Relaxed structures from a DFT study of interstitial C at the Σ3 (112)[1-10] symmetric tilt grain boundary in CsCl-type NiAl

They can include metastable forms and reference structures, such as a clean host or a free molecule. Learned potentials proposed many of the starting structures, and made any amorphous part.

A periodic cell (Al88CNi88), relaxed in r2SCAN with the first 24 atoms held:
177
Lattice="8.0999 4.9602 0 -8.0999 4.9602 0 0 0 25.9508" pbc="T T T"
Al -1.013 0.835 0
Ni -5.063 3.319 0
Ni -1.013 3.319 0
Ni 3.037 3.319 0
Al -5.063 5.794 0
Al -1.012 5.795 0
Al 3.037 5.795 0
Ni -1.012 8.279 0
Al -3.038 2.48 1.306
Al 1.012 2.48 1.306
Ni -7.088 4.926 1.26
Ni -3.038 4.926 1.26
Ni 1.012 4.926 1.26
Ni 5.063 4.926 1.26
Al -3.037 7.44 1.306
Al 1.012 7.44 1.306
Al -3.038 2.48 24.645
Al 1.012 2.48 24.645
Al -3.037 7.44 24.645
Al 1.012 7.44 24.645
Ni -7.088 4.926 24.691
Ni -3.038 4.926 24.691
Ni 1.012 4.926 24.691
Ni 5.063 4.926 24.691
Ni -1.016 1.657 2.347
Ni -5.06 6.618 2.347
Ni -1.009 6.619 2.346
Ni 3.033 6.618 2.347
Al -5.062 4.148 2.368
Al -1.012 4.152 2.38
Al 3.036 4.152 2.379
Al -1.013 9.108 2.368
Al 1.012 0.851 3.538
Al -3.031 5.816 3.548
Al 5.055 5.816 3.548
Ni 1.012 3.343 3.581
Ni -3.045 3.353 3.571
Ni 5.07 3.353 3.57
Al 1.011 5.811 3.558
Ni 1.012 8.307 3.558
Al -1.021 2.53 4.703
Al 3.045 2.53 4.703
Ni -5.06 5.013 4.694
Ni -1.016 5.008 4.735
Ni 3.039 5.008 4.734
Ni 7.084 5.012 4.694
Al -1.004 7.484 4.706
Al 3.028 7.485 4.707
Ni 1.012 1.721 5.836
Al -3.05 4.207 5.886
Al 1.012 4.207 5.889
Al 5.075 4.207 5.886
Ni -3.024 6.696 5.857
Ni 1.012 6.679 5.892
Ni 5.047 6.696 5.858
Al 1.012 9.149 5.854
Al -1.022 0.903 7.01
Al -5.054 5.863 7.01
Ni -5.078 3.373 7.057
Ni -1.042 3.383 7.053
Ni 3.066 3.383 7.051
Al -1.014 5.863 7.054
Al 3.038 5.863 7.054
Ni -0.998 8.333 7.056
Al 1.012 2.615 8.14
Ni -7.088 5.056 8.108
Al -3.065 2.571 8.215
Ni -3.051 5.052 8.21
Ni 1.012 5.068 8.23
Ni 5.075 5.052 8.209
Al -3.01 7.531 8.214
Al 1.012 7.543 8.259
Ni -1.056 1.759 9.304
Ni -5.02 6.72 9.305
Al -5.072 4.228 9.374
Al -1.036 4.231 9.38
Al 3.061 4.232 9.379
Ni -1.022 6.686 9.398
Ni 3.045 6.688 9.397
Al -1.004 9.188 9.374
Al 1.012 1.097 10.262
Ni 1.013 3.476 10.524
Ni -3.066 3.368 10.595
Ni 5.091 3.368 10.594
Al -3.065 5.831 10.585
Al 5.09 5.831 10.584
Al 1.012 5.89 10.583
Ni 1.013 8.396 10.689
Al -1.018 2.56 11.622
Al 3.043 2.56 11.622
Ni -1.013 5.028 11.708
Ni 3.039 5.029 11.709
Al -1.029 7.452 11.692
Al 3.053 7.452 11.692
C -7.088 5.021 11.834
Ni -5.146 5.039 11.756
Ni 7.171 5.039 11.758
Al 1.012 4.045 12.949
Al -3.052 4.108 12.97
Al 5.076 4.108 12.97
Ni 1.01 6.478 13.005
Ni -3.054 6.575 12.968
Ni 5.076 6.576 12.968
Ni 1.011 1.542 13.053
Al 1.012 8.809 13.308
Ni -1.007 4.899 14.231
Ni 3.03 4.899 14.231
Al -1.023 2.383 14.266
Al 3.045 2.384 14.266
Ni -5.036 4.886 14.31
Ni 7.059 4.886 14.312
Al -1.036 7.332 14.313
Al 3.058 7.332 14.313
Ni 1.011 3.203 15.297
Ni -3.021 3.251 15.327
Ni 5.043 3.251 15.328
Al 1.012 0.732 15.43
Al -3.023 5.719 15.371
Al 1.011 5.672 15.384
Al 5.045 5.719 15.371
Ni 1.01 8.143 15.509
Al -1.002 4.057 16.537
Al 3.025 4.057 16.538
Ni -1.028 1.571 16.564
Al -5.043 4.061 16.584
Ni -5.049 6.532 16.563
Ni -0.998 6.523 16.587
Ni 3.02 6.523 16.587
Al -1.034 9.02 16.585
Al -3.04 2.421 17.712
Al 1.012 2.406 17.704
Ni -3.017 4.901 17.718
Ni 1.012 4.873 17.737
Ni 5.041 4.901 17.719
Al -3.037 7.381 17.712
Ni -7.088 4.877 17.754
Al 1.011 7.352 17.784
Al -1.021 0.769 18.896
Ni -5.053 3.237 18.896
Ni -1.009 3.24 18.861
Ni 3.033 3.239 18.862
Al -5.055 5.729 18.895
Al -1.01 5.725 18.909
Al 3.033 5.725 18.909
Ni -1.023 8.197 18.897
Al -3.03 4.104 20.049
Ni 1.012 1.619 20.068
Al 1.012 4.091 20.055
Al 5.054 4.104 20.05
Ni -3.038 6.593 20.078
Ni 1.011 6.578 20.114
Ni 5.06 6.593 20.077
Al 1.012 9.056 20.066
Al -1.011 2.452 21.23
Al 3.035 2.451 21.231
Ni -5.057 4.936 21.224
Ni -1.01 4.936 21.231
Ni 3.032 4.936 21.233
Ni 7.081 4.937 21.224
Al -1.018 7.412 21.247
Al 3.041 7.412 21.246
Al 1.012 0.805 22.395
Ni -3.033 3.305 22.374
Ni 1.012 3.298 22.375
Ni 5.057 3.306 22.374
Al -3.038 5.768 22.397
Al 1.011 5.761 22.409
Al 5.062 5.768 22.397
Ni 1.012 8.261 22.379
Ni -1.012 1.635 23.601
Al -5.062 4.125 23.573
Al -1.013 4.123 23.574
Al 3.037 4.122 23.575
Ni -5.063 6.595 23.602
Ni -1.014 6.593 23.608
Ni 3.038 6.593 23.608
Al -1.014 9.085 23.573

A periodic cell (Al88CNi88), relaxed in r2SCAN with the first 24 atoms held:
177
Lattice="8.0999 4.9602 0 -8.0999 4.9602 0 0 0 25.9508" pbc="T T T"
Al -1.013 0.835 0
Ni -5.063 3.319 0
Ni -1.013 3.319 0
Ni 3.037 3.319 0
Al -5.063 5.794 0
Al -1.012 5.795 0
Al 3.037 5.795 0
Ni -1.012 8.279 0
Al -3.038 2.48 1.306
Al 1.012 2.48 1.306
Ni -7.088 4.926 1.26
Ni -3.038 4.926 1.26
Ni 1.012 4.926 1.26
Ni 5.063 4.926 1.26
Al -3.037 7.44 1.306
Al 1.012 7.44 1.306
Al -3.038 2.48 24.645
Al 1.012 2.48 24.645
Al -3.037 7.44 24.645
Al 1.012 7.44 24.645
Ni -7.088 4.926 24.691
Ni -3.038 4.926 24.691
Ni 1.012 4.926 24.691
Ni 5.063 4.926 24.691
Ni -1.013 1.644 2.348
Ni -1.013 6.605 2.349
Al -5.063 4.137 2.38
Al -1.013 4.134 2.376
Al 3.038 4.137 2.379
Ni -5.064 6.607 2.35
Ni 3.038 6.607 2.35
Al -1.013 9.097 2.381
Al 1.009 0.829 3.557
Ni -3.037 3.327 3.572
Ni 1.012 3.326 3.573
Ni 5.06 3.324 3.578
Al -3.04 5.789 3.553
Al 1.014 5.788 3.553
Al 5.064 5.789 3.557
Ni 1.015 8.284 3.578
Al -1.013 2.484 4.712
Al 3.034 2.49 4.718
Ni -5.064 4.975 4.725
Ni -1.013 4.971 4.714
Ni 3.037 4.976 4.725
Ni 7.087 4.963 4.734
Al -1.013 7.445 4.711
Al 3.041 7.45 4.718
Ni 1.012 1.671 5.88
Al -3.036 4.144 5.893
Al 1.011 4.144 5.894
Al 5.057 4.146 5.9
Ni -3.04 6.633 5.87
Ni 1.013 6.633 5.869
Ni 5.062 6.631 5.88
Al 1.018 9.106 5.9
Al -1.013 5.785 7.037
Al -1.013 0.825 7.051
Ni -5.056 3.305 7.08
Ni -1.013 3.29 7.066
Ni 3.031 3.304 7.081
Al -5.062 5.791 7.054
Al 3.036 5.791 7.054
Ni -1.013 8.262 7.056
Al -3.033 2.484 8.236
Al 1.007 2.484 8.237
Ni -7.081 4.96 8.229
Ni -3.033 4.964 8.211
Ni 1.007 4.964 8.211
Ni 5.055 4.961 8.229
Al -3.04 7.447 8.229
Al 1.015 7.447 8.228
Ni -1.013 6.603 9.349
Ni -1.014 1.624 9.383
Al -1.013 4.124 9.37
Al -5.052 4.151 9.397
Al 3.027 4.151 9.398
Ni -5.074 6.621 9.384
Ni 3.048 6.621 9.384
Al -1.013 9.107 9.371
Al -3.042 5.795 10.547
Al 1.016 5.795 10.547
Al 1.017 0.834 10.582
Ni -3.036 3.321 10.607
Ni 1.012 3.321 10.608
Ni 5.046 3.338 10.588
Al 5.057 5.794 10.583
Ni 1.03 8.299 10.587
Al -1.012 7.553 11.572
Al -1.013 2.453 11.661
Al 3.042 2.484 11.663
Ni -1.015 4.894 11.683
Ni -5.05 5.003 11.706
Ni 3.025 5.003 11.707
Ni 7.088 4.998 11.704
Al 3.033 7.445 11.664
Ni 1.016 1.635 12.974
Al -3.08 4.081 12.976
Al 1.054 4.081 12.976
Al 5.042 4.137 12.975
C -1.012 6.212 12.974
Ni -3.073 6.579 12.977
Ni 1.045 6.577 12.974
Ni 5.056 6.595 12.974
Al 1.033 9.098 12.975
Ni -5.051 5.001 14.242
Ni 3.025 5.001 14.242
Ni 7.087 4.998 14.243
Al -1.014 2.455 14.29
Al 3.039 2.484 14.288
Ni -1.015 4.897 14.268
Al 3.032 7.444 14.288
Al -1.012 7.552 14.378
Ni -3.037 3.322 15.344
Ni 1.01 3.321 15.344
Al 1.016 0.834 15.367
Ni 5.044 3.337 15.362
Al -3.043 5.795 15.404
Al 1.016 5.795 15.404
Al 5.057 5.794 15.367
Ni 1.029 8.299 15.363
Ni -1.014 1.624 16.567
Al -1.013 4.124 16.581
Al -5.053 4.151 16.552
Al 3.026 4.151 16.552
Ni -5.075 6.621 16.568
Ni -1.014 6.603 16.602
Ni 3.047 6.621 16.567
Al -1.013 9.107 16.578
Al -3.033 2.484 17.714
Al 1.006 2.485 17.714
Ni -7.081 4.961 17.722
Ni -3.033 4.964 17.74
Ni 1.007 4.965 17.741
Ni 5.055 4.961 17.721
Al -3.041 7.447 17.722
Al 1.014 7.447 17.722
Al -1.013 0.825 18.9
Ni -5.056 3.304 18.87
Ni -1.013 3.29 18.885
Ni 3.03 3.305 18.87
Al -5.062 5.791 18.897
Al -1.013 5.785 18.913
Al 3.036 5.792 18.897
Ni -1.013 8.261 18.893
Ni 1.011 1.67 20.07
Al -3.037 4.144 20.057
Al 1.01 4.144 20.057
Al 5.057 4.146 20.05
Ni -3.04 6.632 20.08
Ni 1.013 6.633 20.081
Ni 5.062 6.631 20.071
Al 1.017 9.106 20.05
Al -1.013 2.483 21.238
Al 3.034 2.489 21.233
Ni -5.064 4.975 21.224
Ni -1.014 4.97 21.237
Ni 3.037 4.975 21.225
Ni 7.087 4.964 21.217
Al -1.013 7.444 21.24
Al 3.04 7.449 21.233
Al 1.01 0.828 22.394
Ni -3.037 3.326 22.378
Ni 1.012 3.326 22.378
Ni 5.06 3.324 22.372
Al -3.04 5.788 22.398
Al 1.014 5.788 22.398
Al 5.064 5.788 22.394
Ni 1.014 8.284 22.372
Ni -1.013 1.644 23.602
Al -5.063 4.137 23.571
Al -1.013 4.135 23.575
Al 3.038 4.137 23.571
Ni -5.064 6.607 23.601
Ni -1.012 6.605 23.602
Ni 3.038 6.607 23.6
Al -1.013 9.096 23.569

A periodic cell (Al88CNi88), relaxed in r2SCAN with the first 24 atoms held:
177
Lattice="8.0999 4.9602 0 -8.0999 4.9602 0 0 0 25.9508" pbc="T T T"
Al -1.013 0.835 0
Ni -5.063 3.319 0
Ni -1.013 3.319 0
Ni 3.037 3.319 0
Al -5.063 5.794 0
Al -1.012 5.795 0
Al 3.037 5.795 0
Ni -1.012 8.279 0
Al -3.038 2.48 1.306
Al 1.012 2.48 1.306
Ni -7.088 4.926 1.26
Ni -3.038 4.926 1.26
Ni 1.012 4.926 1.26
Ni 5.063 4.926 1.26
Al -3.037 7.44 1.306
Al 1.012 7.44 1.306
Al -3.038 2.48 24.645
Al 1.012 2.48 24.645
Al -3.037 7.44 24.645
Al 1.012 7.44 24.645
Ni -7.088 4.926 24.691
Ni -3.038 4.926 24.691
Ni 1.012 4.926 24.691
Ni 5.063 4.926 24.691
Ni -1.013 6.605 2.349
Ni -1.013 1.646 2.351
Al -5.063 4.138 2.381
Al -1.013 4.137 2.381
Al 3.037 4.138 2.38
Ni -5.063 6.608 2.35
Ni 3.036 6.608 2.352
Al -1.012 9.096 2.378
Al 1.014 0.831 3.557
Ni -3.04 3.324 3.58
Ni 1.013 3.328 3.578
Ni 5.062 3.327 3.574
Al -3.037 5.789 3.556
Al 1.01 5.791 3.558
Al 5.061 5.79 3.556
Ni 1.013 8.289 3.576
Al -1.013 2.488 4.716
Al 3.037 2.491 4.719
Ni -5.062 4.977 4.73
Ni -1.014 4.967 4.733
Ni 3.035 4.976 4.726
Ni 7.09 4.974 4.72
Al -1.013 7.447 4.712
Al 3.035 7.452 4.722
Ni 1.011 1.676 5.879
Al -3.043 4.147 5.904
Al 1.015 4.149 5.902
Al 5.062 4.148 5.893
Ni -3.038 6.634 5.873
Ni 1.01 6.638 5.88
Ni 5.062 6.635 5.875
Al 1.013 9.11 5.903
Al -1.012 0.83 7.049
Ni -5.07 3.306 7.091
Ni -1.011 3.307 7.067
Ni 3.04 3.307 7.079
Al -5.065 5.793 7.06
Al -1.014 5.787 7.051
Al 3.034 5.794 7.054
Ni -1.014 8.253 7.063
Al -3.037 2.49 8.235
Al 1.016 2.49 8.243
Ni -7.095 4.966 8.235
Ni -3.038 4.961 8.23
Ni 1.01 4.963 8.232
Ni 5.063 4.969 8.207
Al -3.032 7.446 8.227
Al 1.003 7.451 8.241
Ni -1.01 1.641 9.376
Al -1.008 4.134 9.393
Al -5.066 4.157 9.407
Al 3.038 4.158 9.396
Ni -5.035 6.63 9.388
Ni -1.013 6.583 9.379
Ni 3.019 6.628 9.38
Al -1.014 9.087 9.371
Al 5.023 5.808 10.536
Al 1.01 0.845 10.579
Ni -3.04 3.322 10.613
Ni 1.027 3.335 10.614
Ni 5.08 3.325 10.586
Al -3.033 5.783 10.581
Al 1.009 5.805 10.581
Ni 1.007 8.303 10.624
Al -1.008 2.514 11.632
Al 3.093 2.519 11.648
Ni 6.911 4.881 11.678
Ni -5.071 5.009 11.711
Ni -1.004 4.976 11.707
Ni 3.031 5.043 11.703
Al -1.019 7.406 11.657
Al 3.03 7.472 11.663
C -0.499 1.059 12.973
Ni 1.286 1.748 12.975
Al -3.04 4.117 12.975
Al 4.973 4.08 12.975
Al 1.043 4.19 12.975
Ni -3.018 6.573 12.973
Ni 5.006 6.58 12.975
Ni 1.01 6.66 12.974
Al 0.986 9.16 12.976
Ni -5.071 5.007 14.238
Ni -1.005 4.975 14.241
Ni 3.03 5.042 14.244
Al -1.008 2.514 14.318
Al 3.092 2.518 14.303
Ni 6.912 4.884 14.272
Al -1.019 7.407 14.293
Al 3.029 7.471 14.288
Ni -3.041 3.322 15.336
Ni 1.026 3.335 15.336
Ni 1.006 8.302 15.327
Al 1.011 0.844 15.372
Ni 5.079 3.325 15.365
Al -3.033 5.783 15.368
Al 1.009 5.805 15.368
Al 5.023 5.807 15.413
Al -5.067 4.157 16.543
Ni -1.01 1.641 16.574
Al -1.008 4.134 16.556
Al 3.038 4.158 16.553
Ni -5.034 6.63 16.563
Ni -1.013 6.583 16.571
Ni 3.019 6.628 16.57
Al -1.013 9.087 16.578
Al -3.038 2.49 17.715
Al 1.016 2.489 17.707
Ni -7.094 4.966 17.717
Ni -3.038 4.961 17.721
Ni 1.01 4.963 17.718
Ni 5.063 4.968 17.742
Al -3.031 7.446 17.723
Al 1.003 7.451 17.709
Al -1.012 0.829 18.901
Ni -5.07 3.307 18.86
Ni -1.012 3.306 18.883
Ni 3.039 3.307 18.871
Al -5.065 5.793 18.89
Al -1.014 5.787 18.899
Al 3.034 5.794 18.896
Ni -1.014 8.254 18.888
Al -3.043 4.147 20.047
Al 1.015 4.148 20.048
Al 1.013 9.11 20.047
Ni 1.011 1.675 20.072
Al 5.062 4.147 20.057
Ni -3.038 6.634 20.077
Ni 1.01 6.637 20.07
Ni 5.062 6.634 20.074
Al -1.013 2.487 21.234
Al 3.037 2.49 21.231
Ni -5.062 4.977 21.22
Ni -1.014 4.967 21.218
Ni 3.035 4.976 21.223
Ni 7.09 4.973 21.23
Al -1.013 7.447 21.239
Al 3.035 7.452 21.229
Al 1.014 0.83 22.394
Ni -3.04 3.324 22.371
Ni 1.013 3.327 22.372
Ni 5.062 3.326 22.376
Al -3.038 5.788 22.395
Al 1.01 5.79 22.393
Al 5.061 5.789 22.395
Ni 1.013 8.289 22.375
Ni -1.013 1.646 23.599
Al -5.063 4.138 23.569
Al -1.013 4.137 23.569
Al 3.037 4.138 23.57
Ni -5.063 6.607 23.6
Ni -1.013 6.605 23.601
Ni 3.037 6.608 23.599
Al -1.013 9.096 23.572

A slab (Al88CNi88), relaxed in r2SCAN with the first 24 atoms held:
177
Lattice="8.0999 4.9602 0 -8.0999 4.9602 0 0 0 37.57" pbc="T T F"
Al -3.037 2.486 18.064
Al 1.013 2.486 18.064
Ni -7.087 4.933 18.107
Ni -3.037 4.933 18.107
Ni 1.013 4.933 18.107
Ni 5.063 4.933 18.107
Al -3.037 7.446 18.064
Al 1.013 7.446 18.064
Al -1.012 0.849 19.371
Ni -5.062 3.335 19.375
Ni -1.012 3.335 19.375
Ni 3.038 3.335 19.375
Al -5.062 5.809 19.371
Al -1.012 5.809 19.371
Al 3.038 5.809 19.371
Ni -1.012 8.295 19.375
Ni -7.087 4.955 20.629
Ni -3.037 4.955 20.629
Ni 1.013 4.955 20.629
Ni 5.063 4.955 20.629
Al -3.037 2.508 20.678
Al 1.013 2.507 20.678
Al -3.037 7.468 20.678
Al 1.013 7.468 20.678
C -1.013 6.266 6.108
Al -3.113 4.035 6.464
Al 1.085 4.036 6.465
Al 5.098 4.093 6.493
Ni -2.779 6.481 6.508
Ni 0.753 6.481 6.508
Al 0.977 9.053 6.494
Ni 1.028 1.562 6.648
Ni 5.045 6.522 6.648
Al 3.103 2.436 7.456
Al -1.013 2.471 7.47
Ni -1.014 4.934 7.501
Al 2.971 7.396 7.457
Ni -5.06 4.96 7.581
Ni 3.034 4.96 7.581
Ni 7.086 5.016 7.662
Al -1.013 7.574 7.728
Al 1.031 0.806 8.845
Ni -3.052 3.283 8.777
Ni 1.029 3.282 8.777
Ni 5.041 3.293 8.828
Al -3.034 5.765 8.796
Al 1.009 5.765 8.796
Al 5.044 5.767 8.845
Ni 1.035 8.252 8.828
Ni -1.012 1.678 9.921
Al -5.048 4.145 9.928
Al -1.012 4.136 9.908
Al 3.024 4.146 9.928
Ni -5.043 6.637 9.94
Ni 3.019 6.637 9.94
Ni -1.012 6.621 10.005
Al -1.012 9.117 9.99
Al -3.041 2.475 11.12
Al 1.016 2.475 11.12
Ni -3.024 4.952 11.121
Ni 1.001 4.952 11.121
Al -3.034 7.438 11.144
Al 1.01 7.438 11.144
Ni -7.069 4.953 11.16
Ni 5.045 4.952 11.16
Ni -1.012 3.299 12.248
Al -1.012 0.835 12.289
Ni -5.056 3.309 12.274
Ni 3.032 3.309 12.274
Al -5.049 5.794 12.289
Al -1.012 5.782 12.314
Al 3.025 5.794 12.289
Ni -1.012 8.267 12.318
Ni 1.02 1.667 13.469
Al -3.03 4.142 13.456
Al 1.006 4.142 13.455
Al 5.056 4.144 13.472
Ni -3.036 6.629 13.489
Ni 1.011 6.63 13.49
Ni 5.057 6.628 13.469
Al 1.021 9.104 13.472
Al -1.012 2.484 14.632
Al 3.036 2.488 14.642
Ni -5.053 4.973 14.626
Ni -1.012 4.967 14.64
Ni 3.03 4.973 14.626
Ni 7.088 4.964 14.622
Al 3.041 7.448 14.642
Al -1.012 7.442 14.658
Al 1.014 0.831 15.803
Ni -3.034 3.325 15.784
Ni 1.011 3.325 15.784
Ni 5.059 3.326 15.791
Al -3.037 5.79 15.809
Al 1.013 5.79 15.809
Al 5.062 5.791 15.803
Ni 1.018 8.286 15.791
Ni -1.012 1.649 17.012
Al -5.06 4.143 16.984
Al -1.012 4.138 16.987
Al 3.037 4.143 16.984
Ni -5.062 6.613 17.017
Ni -1.012 6.61 17.023
Ni 3.038 6.613 17.018
Al -1.012 9.102 16.984
Ni -1.012 1.668 21.724
Ni -5.062 6.628 21.723
Ni -1.012 6.628 21.722
Ni 3.038 6.628 21.723
Al -5.062 4.16 21.757
Al -1.012 4.16 21.757
Al 3.038 4.16 21.757
Al -1.012 9.12 21.757
Al 1.013 0.85 22.933
Al -3.037 5.81 22.933
Al 1.013 5.81 22.933
Al 5.063 5.81 22.933
Ni -3.036 3.347 22.956
Ni 1.013 3.346 22.957
Ni 5.063 3.347 22.957
Ni 1.013 8.307 22.957
Al -1.012 2.503 24.09
Al 3.038 2.503 24.09
Ni -5.061 4.99 24.106
Ni -1.011 4.99 24.106
Ni 3.038 4.99 24.106
Ni 7.088 4.99 24.106
Al -1.012 7.463 24.09
Al 3.038 7.464 24.09
Ni 1.013 1.689 25.272
Al -3.037 4.169 25.287
Al 1.013 4.168 25.287
Al 5.063 4.169 25.287
Ni -3.037 6.649 25.271
Ni 1.013 6.649 25.272
Ni 5.063 6.649 25.272
Al 1.013 9.129 25.287
Al -1.012 0.848 26.434
Ni -5.062 3.314 26.431
Ni -1.012 3.314 26.431
Ni 3.038 3.314 26.431
Al -5.062 5.808 26.434
Al -1.012 5.809 26.434
Al 3.038 5.809 26.434
Ni -1.012 8.274 26.431
Al -3.037 2.521 27.634
Al 1.013 2.521 27.634
Ni -7.087 5.018 27.626
Ni -3.037 5.019 27.626
Ni 1.013 5.019 27.626
Ni 5.063 5.018 27.626
Al -3.037 7.481 27.634
Al 1.013 7.481 27.634
Al -5.063 4.144 28.73
Al -1.013 4.145 28.73
Al 3.037 4.144 28.73
Al -1.013 9.105 28.73
Ni -1.013 1.665 28.764
Ni -5.062 6.625 28.764
Ni -1.012 6.625 28.764
Ni 3.038 6.625 28.764
Ni -3.039 3.359 29.967
Ni 1.011 3.359 29.967
Ni 5.061 3.359 29.966
Ni 1.011 8.319 29.966
Al 1.012 0.857 30.068
Al -3.038 5.817 30.068
Al 1.012 5.817 30.068
Al 5.062 5.817 30.068
Ni -5.063 4.914 30.918
Ni -1.013 4.914 30.918
Ni 3.037 4.914 30.918
Ni 7.087 4.914 30.918
Al -1.013 2.482 31.067
Al 3.037 2.482 31.067
Al -1.013 7.443 31.067
Al 3.037 7.443 31.067

A slab (Al88CNi88), relaxed in r2SCAN with the first 24 atoms held:
177
Lattice="8.0999 4.9602 0 -8.0999 4.9602 0 0 0 37.57" pbc="T T F"
Al -3.037 2.486 18.064
Al 1.013 2.486 18.064
Ni -7.087 4.933 18.107
Ni -3.037 4.933 18.107
Ni 1.013 4.933 18.107
Ni 5.063 4.933 18.107
Al -3.037 7.446 18.064
Al 1.013 7.446 18.064
Al -1.012 0.849 19.371
Ni -5.062 3.335 19.375
Ni -1.012 3.335 19.375
Ni 3.038 3.335 19.375
Al -5.062 5.809 19.371
Al -1.012 5.809 19.371
Al 3.038 5.809 19.371
Ni -1.012 8.295 19.375
Ni -7.087 4.955 20.629
Ni -3.037 4.955 20.629
Ni 1.013 4.955 20.629
Ni 5.063 4.955 20.629
Al -3.037 2.508 20.678
Al 1.013 2.507 20.678
Al -3.037 7.468 20.678
Al 1.013 7.468 20.678
Al -3.039 4.104 6.503
Al 1.011 4.104 6.503
Al 5.061 4.104 6.503
Al 1.011 9.064 6.503
Ni 1.011 1.574 6.651
Ni -3.039 6.535 6.65
Ni 1.011 6.535 6.651
Ni 5.061 6.535 6.651
Al -1.013 2.48 7.501
Al 3.037 2.48 7.501
Al -1.013 7.44 7.501
Al 3.037 7.44 7.501
Ni -5.064 4.982 7.604
Ni -1.014 4.982 7.604
Ni 3.036 4.982 7.604
Ni 7.086 4.982 7.604
Al 1.012 0.807 8.839
Ni -3.038 3.287 8.804
Ni 1.012 3.287 8.804
Ni 5.062 3.287 8.804
Al -3.038 5.768 8.839
Al 1.012 5.768 8.839
Al 5.062 5.768 8.839
Ni 1.012 8.248 8.804
Ni -1.012 1.683 9.946
Al -5.063 4.146 9.935
Al -1.013 4.147 9.934
Al 3.037 4.146 9.934
Ni -5.062 6.643 9.945
Ni -1.012 6.643 9.945
Ni 3.038 6.643 9.945
Al -1.013 9.107 9.935
Al -3.037 2.472 11.135
Al 1.013 2.472 11.135
Ni -7.087 4.943 11.144
Ni -3.037 4.943 11.144
Ni 1.013 4.943 11.144
Ni 5.063 4.943 11.144
Al -3.037 7.433 11.135
Al 1.013 7.433 11.135
Al -1.012 0.83 12.292
Ni -5.062 3.303 12.279
Ni -1.012 3.303 12.279
Ni 3.038 3.303 12.278
Al -5.062 5.79 12.292
Al -1.012 5.79 12.291
Al 3.038 5.79 12.292
Ni -1.012 8.263 12.279
Ni 1.013 1.665 13.48
Al -3.037 4.14 13.465
Al 1.013 4.14 13.465
Al 5.063 4.14 13.465
Ni -3.037 6.626 13.481
Ni 1.013 6.626 13.48
Ni 5.063 6.626 13.48
Al 1.013 9.1 13.465
Al -1.012 2.484 14.644
Al 3.038 2.485 14.644
Ni -5.062 4.969 14.628
Ni -1.012 4.968 14.627
Ni 3.038 4.968 14.628
Ni 7.088 4.969 14.628
Al -1.012 7.445 14.644
Al 3.038 7.445 14.644
Al 1.013 0.831 15.806
Ni -3.037 3.327 15.789
Ni 1.013 3.327 15.789
Ni 5.064 3.327 15.789
Al -3.037 5.791 15.806
Al 1.013 5.791 15.806
Al 5.063 5.791 15.806
Ni 1.014 8.287 15.789
Ni -1.012 1.651 17.017
Al -5.062 4.141 16.985
Al -1.012 4.141 16.985
Al 3.038 4.141 16.985
Ni -5.062 6.611 17.017
Ni -1.012 6.612 17.017
Ni 3.038 6.611 17.018
Al -1.012 9.101 16.985
Ni -1.014 1.672 21.731
Ni -5.06 6.625 21.719
Ni -1.011 6.631 21.719
Ni 3.039 6.625 21.725
Al -5.06 4.156 21.755
Al -1.014 4.161 21.763
Al 3.036 4.158 21.757
Al -1.012 9.123 21.756
Al 1.013 0.851 22.929
Al -3.032 5.806 22.931
Al 1.012 5.808 22.933
Al 5.063 5.811 22.939
Ni -3.038 3.343 22.962
Ni 1.005 3.349 22.96
Ni 5.064 3.345 22.952
Ni 1.013 8.305 22.955
Al -1.016 2.511 24.113
Al 3.04 2.499 24.078
Ni -5.06 4.985 24.095
Ni -1.007 4.992 24.124
Ni 3.031 4.986 24.108
Ni 7.092 4.995 24.107
Al -1.012 7.465 24.084
Al 3.039 7.461 24.092
Ni 1.021 1.688 25.257
Al -3.035 4.161 25.288
Al 1.006 4.171 25.298
Al 5.067 4.169 25.273
Ni -3.026 6.644 25.264
Ni 5.059 6.646 25.294
Ni 1.007 6.656 25.262
Al 1.017 9.131 25.28
Al -1.007 0.862 26.438
Ni -5.07 3.308 26.437
Ni 3.046 3.315 26.399
Al -5.062 5.8 26.42
Al 3.021 5.808 26.436
Ni -1.004 8.288 26.414
Ni -1.014 3.336 26.496
Al -1.011 5.814 26.461
Al 1.013 2.504 27.598
Ni -7.091 4.994 27.624
Ni -3.055 5.005 27.613
Ni 5.064 5.015 27.595
Al -3.023 7.477 27.608
Al 0.999 7.468 27.634
Al -3.046 2.514 27.661
Ni 0.992 5.011 27.663
Al -5.078 4.123 28.743
Al 3.073 4.139 28.684
Ni -5.079 6.629 28.731
Al -1.009 9.111 28.724
Ni -1.009 1.676 28.78
Al -1.004 4.151 28.846
Ni -0.998 6.629 28.804
Ni 2.989 6.591 28.782
Ni 1.23 3.218 29.93
Ni 5.07 3.4 29.928
Al -3.105 5.851 29.925
Ni -3.047 3.359 29.989
Ni 0.989 8.267 29.987
Al 1.052 0.791 30.076
Al 5.059 5.838 30.051
Al 0.95 5.793 30.165
Ni -5.013 4.875 30.946
Ni 3.062 4.875 30.894
Ni 7.088 4.959 30.911
Al 3.16 2.409 31.099
Al -1.006 2.462 31.132
C 0.169 4.096 31.097
Al 3.026 7.405 31.089
Al -1.089 7.517 31.11
Ni -1.303 5.09 31.157
